Relaxed structures from a DFT study of Zn on Ga's site at the Ga core of the 90° Shockley partial in GaAs (F-43m)

They can include metastable forms and reference structures, such as a clean host or a free molecule. Learned potentials proposed many of the starting structures, and made any amorphous part.

The defect in the dipole's cell (As288Ga287Zn, net moment 1 μB), relaxed in r2SCAN:
576
Lattice="19.6274 -19.6999 0.0151 21.968 19.6999 -0.0305 0 0 16.0337" pbc="T T T"
As 20.434 -16.826 0.011
Ga 22.725 -15.995 0.013
As 15.682 -13.532 0.01
As 22.624 -13.538 0.007
Ga 18.003 -12.71 0.011
As 17.971 -10.251 0.007
As 10.983 -10.247 0.022
Ga 20.29 -9.435 0.005
As 20.326 -6.976 0.005
As 27.202 -6.988 -0.002
Ga 22.642 -6.152 0.001
Ga 29.505 -6.2 0.018
Ga 8.599 -6.071 0.018
Ga 15.701 -6.144 0
As 22.765 -3.692 -0.001
As 29.563 -3.742 0.011
As 8.538 -3.622 0.022
Ga 3.815 -2.869 0.016
Ga 18.18 -2.879 -0.001
As 18.52 -0.431 -0.004
Ga 1.113 0.415 0.021
As 35.446 2.828 0.003
As 21.136 2.869 -0.007
Ga 16.622 3.731 -0.007
Ga 23.468 3.71 -0.008
Ga 37.759 3.711 -0.012
As 30.602 6.109 0.03
As 16.696 6.172 0.002
As 23.58 6.164 -0.004
Ga 18.994 6.982 -0.004
Ga 25.911 6.98 0.001
Ga 32.94 6.966 -0.001
As 12.133 9.412 -0.013
As 19.018 9.431 0.001
As 25.948 9.44 -0.002
Ga 14.429 10.205 0.025
Ga 21.317 10.261 -0.007
Ga 28.275 10.27 0.011
As 21.28 12.717 -0.01
As 28.256 12.732 -0.005
Ga 16.688 13.463 -0.01
Ga 23.585 13.543 -0.012
As 23.474 15.999 -0.021
Ga 18.85 16.798 -0.02
As 3.457 -0.416 0.079
Ga 7.964 0.458 0.068
Ga 30.586 3.625 0.085
As 14.404 12.643 0.067
Ga 31.873 -3.015 0.215
Ga 13.91 0.598 0.201
As 32.43 -0.625 0.724
Ga 11.527 0.609 1.41
As 34.723 -0.616 1.742
As 12.251 -3.592 1.854
As 28.79 -0.473 1.947
Ga 24.322 0.429 1.93
As 10.946 2.952 1.912
Ga 8.7 7.015 1.946
As 16.984 -16.817 2.011
Ga 19.289 -15.986 2.015
As 19.172 -13.534 2.012
As 26.042 -13.496 1.991
Ga 14.474 -12.743 2.016
Ga 21.477 -12.714 2.01
As 14.468 -10.263 2.009
As 21.441 -10.26 2.006
As 28.305 -10.255 1.988
Ga 30.614 -9.508 2.001
Ga 9.819 -9.376 2.028
Ga 16.803 -9.435 2.014
Ga 23.741 -9.432 2.006
As 30.606 -7.081 2.007
As 16.843 -6.968 2.017
As 23.77 -6.98 2.004
As 9.837 -6.888 2.011
Ga 19.178 -6.156 2.01
Ga 26.074 -6.173 2
Ga 12.196 -6.048 1.96
As 5.024 -3.664 2.032
As 19.307 -3.695 2.013
As 26.167 -3.716 1.996
Ga 35.106 -3.035 2.007
Ga 14.649 -2.867 1.992
Ga 21.642 -2.86 1.999
Ga 28.47 -2.931 2.011
Ga 7.354 -2.803 2.035
As 21.966 -0.411 1.98
Ga 17.454 0.415 2.006
Ga 39.276 0.431 1.971
As 4.239 2.871 2.001
As 17.7 2.867 2
As 24.633 2.875 1.985
Ga 34.157 3.578 2.008
Ga 20.011 3.697 1.998
Ga 27.007 3.674 1.996
Ga 6.486 3.766 1.971
Ga 13.202 3.815 1.987
As 27.087 6.142 1.999
As 34.102 6.077 1.994
As 13.263 6.234 2.001
As 20.121 6.152 2
Ga 15.569 6.979 2.009
Ga 22.431 6.987 2
Ga 29.436 6.951 2.04
As 15.578 9.415 2.024
As 22.47 9.445 2
As 29.465 9.436 2.014
Ga 17.868 10.237 2.007
Ga 24.786 10.274 2
As 17.831 12.685 2.006
As 24.763 12.734 1.996
Ga 20.116 13.522 1.996
Ga 27.084 13.574 1.999
As 20.004 15.976 1.983
Ga 22.285 16.814 1.981
As 21.961 19.272 1.984
Ga 32.891 -6.303 2.114
As 15.143 -0.429 2.056
Ga 4.665 0.423 2.062
As 31.708 2.775 2.137
As 32.855 -3.872 2.239
As 7.054 -0.338 2.189
Ga 31.034 0.4 2.452
As 11.773 -0.392 3.686
Ga 11.209 -2.805 3.905
As 38.077 -0.43 3.913
Ga 27.644 0.408 3.901
Ga 35.694 0.416 3.879
As 9.84 6.243 3.946
As 20.441 -16.826 4.018
Ga 22.732 -15.996 4.022
As 15.678 -13.545 4.015
As 22.619 -13.545 4.014
Ga 18.001 -12.72 4.014
Ga 24.907 -12.717 4.011
As 10.983 -10.259 4.025
As 17.974 -10.262 4.012
As 24.865 -10.272 4.008
Ga 27.159 -9.476 3.998
Ga 13.311 -9.396 4.011
Ga 20.292 -9.442 4.011
As 20.331 -6.985 4.008
As 27.159 -7.043 4.004
As 13.333 -6.915 3.992
Ga 29.468 -6.334 4.01
Ga 22.642 -6.154 4.006
Ga 15.685 -6.118 4.022
Ga 8.68 -6.001 4.021
As 29.461 -3.918 3.999
As 36.236 -3.769 4.031
As 22.762 -3.698 4
As 15.791 -3.649 4.034
As 8.701 -3.494 4.022
Ga 3.784 -2.88 4.02
Ga 18.163 -2.858 4.016
Ga 25.075 -2.874 3.996
As 3.452 -0.422 4.014
As 25.344 -0.421 3.97
Ga 1.133 0.42 3.993
Ga 20.849 0.421 4.008
As 28.147 2.831 4.023
As 14.283 2.872 3.967
As 21.145 2.871 3.998
As 35.417 2.858 3.995
As 7.567 2.997 3.995
Ga 16.579 3.686 4.005
Ga 23.48 3.704 3.992
Ga 37.756 3.699 3.978
Ga 9.842 3.816 3.951
As 16.678 6.139 4.012
As 23.592 6.165 3.998
Ga 32.941 6.949 4.008
Ga 12.133 7.017 4.005
Ga 18.979 6.961 4.005
Ga 25.924 6.991 4
As 12.128 9.444 4.009
As 19.01 9.413 4.006
As 25.97 9.459 4
Ga 14.438 10.192 4.037
Ga 21.308 10.251 4.004
Ga 28.302 10.305 4.009
As 21.272 12.706 4
As 28.309 12.788 3.998
Ga 16.688 13.48 4.018
Ga 23.575 13.532 3.996
As 23.454 15.986 3.989
Ga 18.852 16.817 3.98
As 18.49 -0.409 4.055
Ga 14.054 0.405 4.067
Ga 30.569 3.616 4.132
As 30.596 6.101 4.072
As 14.422 12.622 4.078
Ga 31.669 -3.042 4.242
Ga 8.064 0.605 4.285
As 31.154 -0.637 4.77
Ga 10.298 0.596 5.338
As 28.85 -0.621 5.76
As 34.779 -0.48 5.927
Ga 39.254 0.418 5.928
As 10.937 2.92 5.912
As 16.961 -16.827 6.016
Ga 19.274 -15.999 6.02
As 19.162 -13.544 6.021
As 26.041 -13.504 6.027
Ga 14.512 -12.706 6.021
Ga 21.47 -12.725 6.02
As 21.433 -10.269 6.017
As 28.307 -10.256 6.003
As 14.49 -10.242 6.01
Ga 30.609 -9.484 6.03
Ga 9.821 -9.391 6.03
Ga 16.82 -9.428 6.015
Ga 23.733 -9.442 6.01
As 30.604 -7.054 6.038
As 16.861 -6.969 6.01
As 23.757 -6.993 6.012
As 9.831 -6.902 6.028
Ga 19.192 -6.154 6.011
Ga 26.061 -6.201 6.009
Ga 12.182 -6.062 6.01
As 26.129 -3.755 6.009
As 5.003 -3.7 6.015
As 19.323 -3.698 6.007
As 12.232 -3.573 6.016
Ga 28.427 -3.025 5.984
Ga 21.654 -2.864 6.007
Ga 35.079 -2.944 6.018
Ga 7.314 -2.819 6.009
As 21.973 -0.415 6.006
Ga 24.295 0.44 5.99
As 4.231 2.874 6.015
As 17.693 2.862 6.011
As 24.615 2.884 6.005
Ga 13.225 3.716 5.979
Ga 20.01 3.688 6.003
Ga 26.973 3.702 5.999
Ga 34.236 3.692 6.038
Ga 6.493 3.755 6.024
As 20.121 6.147 6.008
As 13.254 6.164 5.992
As 27.075 6.162 6.012
As 34.156 6.154 6.011
Ga 8.703 7.007 5.969
Ga 15.552 6.959 6.018
Ga 22.432 6.977 6.003
Ga 29.42 6.977 6.048
As 15.573 9.4 6.038
As 22.469 9.435 6.006
As 29.458 9.452 6.022
Ga 17.868 10.22 6.011
Ga 24.785 10.259 6.004
As 17.839 12.666 6.01
As 24.753 12.717 5.999
Ga 20.117 13.528 6.002
Ga 27.071 13.546 5.996
As 20.005 15.986 5.99
Ga 22.288 16.824 5.991
As 21.98 19.284 5.964
Ga 32.899 -6.291 6.092
Ga 14.643 -2.795 6.056
As 6.751 -0.407 6.093
Ga 4.472 0.411 6.055
Ga 17.322 0.416 6.07
As 32.867 -3.857 6.172
As 14.935 -0.341 6.202
As 31.908 2.826 6.152
Ga 32.552 0.445 6.459
As 10.194 -0.396 7.641
Ga 10.819 -2.785 7.918
As 25.5 -0.418 7.933
Ga 27.894 0.421 7.895
Ga 35.933 0.391 7.883
Ga 9.867 3.769 7.93
As 20.431 -16.828 8.027
Ga 22.721 -15.998 8.028
As 15.684 -13.537 8.028
As 22.623 -13.54 8.024
Ga 18.005 -12.713 8.028
Ga 24.903 -12.678 8.017
As 10.982 -10.251 8.039
As 17.974 -10.254 8.024
As 24.878 -10.235 8.016
Ga 13.318 -9.419 8.016
Ga 20.292 -9.436 8.022
Ga 27.18 -9.434 8.006
As 20.33 -6.977 8.02
As 27.201 -6.987 8.016
As 13.36 -6.948 7.993
Ga 22.644 -6.151 8.017
Ga 29.505 -6.2 8.034
Ga 8.602 -6.118 8.036
Ga 15.708 -6.145 8.017
As 36.227 -3.795 8.005
As 8.505 -3.662 8.036
As 15.838 -3.689 8.011
As 22.769 -3.69 8.014
As 29.563 -3.742 8.028
Ga 3.816 -2.869 8.033
Ga 18.194 -2.873 8.015
Ga 25.086 -2.861 8.008
As 18.535 -0.427 8.012
As 38.23 -0.437 7.967
Ga 1.109 0.413 8.039
Ga 20.852 0.422 7.997
As 35.446 2.827 8.021
As 7.626 2.875 8.001
As 21.14 2.871 8.01
As 28.182 2.86 7.981
As 14.359 2.997 8.008
Ga 23.47 3.71 8.009
Ga 37.76 3.708 8.005
Ga 16.639 3.751 8.015
As 30.601 6.108 8.047
As 9.838 6.204 7.963
As 16.71 6.185 8.021
As 23.581 6.164 8.013
Ga 12.135 6.98 7.993
Ga 19.003 6.992 8.014
Ga 25.911 6.979 8.018
Ga 32.94 6.961 8.017
As 12.132 9.41 8.003
As 19.023 9.438 8.019
As 25.948 9.439 8.015
Ga 14.428 10.204 8.042
Ga 21.32 10.265 8.01
Ga 28.275 10.264 8.028
As 21.282 12.72 8.007
As 28.25 12.727 8.012
Ga 16.688 13.463 8.007
Ga 23.586 13.543 8.005
As 23.476 15.998 7.996
Ga 18.849 16.799 7.997
As 3.449 -0.418 8.096
Ga 7.905 0.393 8.075
Ga 30.585 3.624 8.101
As 14.404 12.643 8.084
Ga 31.873 -3.015 8.232
Ga 13.884 0.614 8.286
As 32.43 -0.625 8.741
Ga 11.641 0.602 9.321
As 34.724 -0.616 9.759
As 12.246 -3.57 9.867
Ga 24.325 0.429 9.947
As 10.967 2.927 9.912
As 16.985 -16.819 10.03
Ga 19.29 -15.987 10.033
As 19.172 -13.535 10.03
As 26.043 -13.506 10.004
Ga 14.475 -12.748 10.032
Ga 21.477 -12.715 10.026
As 14.471 -10.269 10.025
As 21.441 -10.26 10.024
As 28.304 -10.256 10.004
Ga 30.613 -9.508 10.017
Ga 9.821 -9.385 10.048
Ga 16.805 -9.438 10.029
Ga 23.741 -9.431 10.022
As 30.605 -7.08 10.024
As 16.848 -6.971 10.032
As 23.77 -6.978 10.021
As 9.833 -6.895 10.036
Ga 19.182 -6.156 10.026
Ga 26.074 -6.171 10.017
Ga 12.186 -6.053 9.963
As 5.029 -3.67 10.046
As 19.316 -3.695 10.027
As 26.167 -3.714 10.014
Ga 35.106 -3.035 10.025
Ga 21.648 -2.859 10.015
Ga 28.47 -2.93 10.029
Ga 14.687 -2.818 9.994
As 28.787 -0.472 9.963
As 21.972 -0.409 9.997
Ga 17.498 0.408 10.041
Ga 39.279 0.43 9.992
As 4.236 2.868 10.015
As 17.715 2.866 10.018
As 24.634 2.876 10.003
Ga 34.156 3.577 10.025
Ga 20.017 3.699 10.018
Ga 27.007 3.674 10.014
Ga 6.488 3.753 9.976
Ga 13.208 3.818 9.983
As 27.088 6.143 10.017
As 34.102 6.076 10.012
As 13.269 6.236 10.017
As 20.127 6.154 10.018
Ga 8.699 7.013 9.96
Ga 15.572 6.984 10.025
Ga 22.435 6.989 10.018
As 15.581 9.419 10.041
As 22.472 9.446 10.017
As 29.465 9.435 10.032
Ga 17.87 10.24 10.024
Ga 24.788 10.273 10.018
As 17.832 12.688 10.023
As 24.763 12.733 10.013
Ga 20.118 13.524 10.013
Ga 27.084 13.57 10.021
As 20.006 15.977 10
Ga 22.287 16.815 9.998
As 21.968 19.273 10.008
Ga 32.89 -6.303 10.131
Ga 7.356 -2.802 10.093
As 15.212 -0.405 10.069
Ga 4.651 0.419 10.083
Ga 29.437 6.949 10.058
As 7.032 -0.346 10.22
As 31.707 2.775 10.154
As 32.854 -3.872 10.256
Ga 31.032 0.4 10.468
As 11.749 -0.368 11.651
Ga 11.224 -2.773 11.948
As 38.077 -0.43 11.932
Ga 27.643 0.409 11.919
Ga 35.695 0.417 11.897
Ga 9.848 3.807 11.931
As 20.443 -16.826 12.036
Ga 22.734 -15.996 12.037
As 15.678 -13.544 12.032
As 22.62 -13.545 12.031
Ga 18.002 -12.719 12.031
Ga 24.908 -12.718 12.021
As 10.983 -10.258 12.046
As 17.974 -10.261 12.03
As 24.865 -10.272 12.023
Ga 27.159 -9.476 12.014
Ga 13.31 -9.391 12.018
Ga 20.292 -9.442 12.027
As 20.33 -6.984 12.026
As 27.159 -7.043 12.021
As 13.333 -6.91 11.996
Ga 29.467 -6.333 12.027
Ga 22.641 -6.153 12.023
Ga 15.686 -6.117 12.031
As 29.46 -3.918 12.017
As 36.237 -3.768 12.048
As 15.797 -3.651 12.036
As 22.761 -3.697 12.019
Ga 3.789 -2.88 12.039
Ga 18.169 -2.858 12.027
Ga 25.074 -2.873 12.014
As 3.465 -0.421 12.049
As 25.344 -0.42 11.989
Ga 1.142 0.42 12.02
Ga 14.044 0.392 12.046
Ga 20.872 0.421 12.035
As 28.147 2.832 12.041
As 14.283 2.866 11.969
As 21.151 2.872 12.019
As 35.417 2.859 12.013
As 7.569 2.996 12.004
Ga 16.576 3.684 12.012
Ga 23.483 3.706 12.012
Ga 37.757 3.699 11.996
As 16.68 6.138 12.026
As 9.841 6.237 11.956
As 23.594 6.166 12.017
Ga 12.132 7.018 12.015
Ga 18.979 6.962 12.02
Ga 25.925 6.992 12.018
Ga 32.941 6.951 12.026
As 12.127 9.445 12.024
As 19.011 9.414 12.023
As 25.971 9.461 12.018
Ga 21.309 10.252 12.021
Ga 28.303 10.307 12.029
As 21.273 12.707 12.017
As 28.312 12.789 12.019
Ga 16.688 13.481 12.035
Ga 23.576 13.533 12.014
As 23.457 15.988 12.003
Ga 18.852 16.817 11.997
Ga 8.683 -5.997 12.052
As 8.711 -3.492 12.059
As 18.526 -0.413 12.081
Ga 30.569 3.616 12.149
As 30.596 6.102 12.09
Ga 14.437 10.193 12.053
As 14.422 12.622 12.095
Ga 31.669 -3.042 12.259
Ga 8.064 0.605 12.303
As 31.153 -0.637 12.786
Ga 10.307 0.613 13.344
As 28.85 -0.621 13.778
As 34.777 -0.48 13.944
Ga 39.254 0.419 13.946
As 10.931 2.937 13.913
As 16.962 -16.826 14.034
Ga 19.275 -15.997 14.038
As 19.162 -13.542 14.039
As 26.042 -13.494 14.04
Ga 14.511 -12.7 14.036
Ga 21.47 -12.723 14.036
As 21.432 -10.268 14.034
As 28.308 -10.256 14.018
As 14.487 -10.235 14.023
Ga 30.609 -9.483 14.046
Ga 9.821 -9.376 14.05
Ga 16.818 -9.424 14.031
Ga 23.732 -9.442 14.026
As 16.856 -6.966 14.026
As 23.756 -6.993 14.029
Ga 19.188 -6.154 14.029
Ga 26.06 -6.202 14.027
Ga 12.193 -6.034 14.012
As 26.128 -3.755 14.027
As 5.001 -3.694 14.031
As 19.317 -3.698 14.025
As 12.244 -3.569 14.031
Ga 28.426 -3.025 14.002
Ga 21.651 -2.865 14.025
Ga 35.079 -2.944 14.034
As 21.982 -0.417 14.034
Ga 24.301 0.44 14.014
As 4.236 2.88 14.032
As 17.687 2.86 14.023
As 24.617 2.885 14.024
Ga 13.214 3.723 13.966
Ga 20.008 3.688 14.02
Ga 26.974 3.703 14.018
Ga 6.495 3.769 14.028
As 20.119 6.146 14.024
As 13.254 6.168 14.004
As 27.077 6.163 14.03
As 34.156 6.156 14.028
Ga 8.707 7.006 13.978
Ga 15.552 6.959 14.029
Ga 22.432 6.977 14.02
As 22.468 9.435 14.023
As 29.461 9.456 14.041
Ga 17.868 10.22 14.027
Ga 24.785 10.26 14.022
As 17.839 12.666 14.026
As 24.754 12.719 14.017
Ga 20.117 13.528 14.019
Ga 27.073 13.551 14.018
As 20.006 15.987 14.006
Ga 22.29 16.824 14.007
As 21.979 19.284 13.984
As 30.604 -7.053 14.055
As 9.839 -6.888 14.053
Ga 32.899 -6.291 14.108
Ga 7.321 -2.833 14.061
Ga 14.625 -2.831 14.053
As 6.791 -0.407 14.138
Ga 4.501 0.421 14.087
Ga 17.331 0.415 14.075
Ga 34.236 3.694 14.055
Ga 29.422 6.98 14.066
As 15.573 9.4 14.054
As 32.867 -3.857 14.189
As 14.938 -0.368 14.179
As 31.908 2.827 14.169
Ga 32.551 0.445 14.476
As 10.252 -0.416 15.652
Zn 10.873 -2.813 15.945
Ga 27.897 0.421 15.914
Ga 35.931 0.392 15.899
Ga 9.87 3.782 15.936
Ga 24.904 -12.675 16.033
As 24.878 -10.233 16.033
Ga 13.317 -9.409 16.031
Ga 27.182 -9.435 16.022
As 13.354 -6.942 16.007
As 36.228 -3.795 16.021
As 15.826 -3.688 16.029
Ga 25.083 -2.862 16.026
As 25.504 -0.419 15.954
As 38.227 -0.437 15.982
Ga 20.844 0.421 16.017
As 7.62 2.912 16.019
As 28.184 2.86 15.999
As 14.314 2.995 16.019
As 9.84 6.213 15.979
Ga 12.137 6.982 16.008
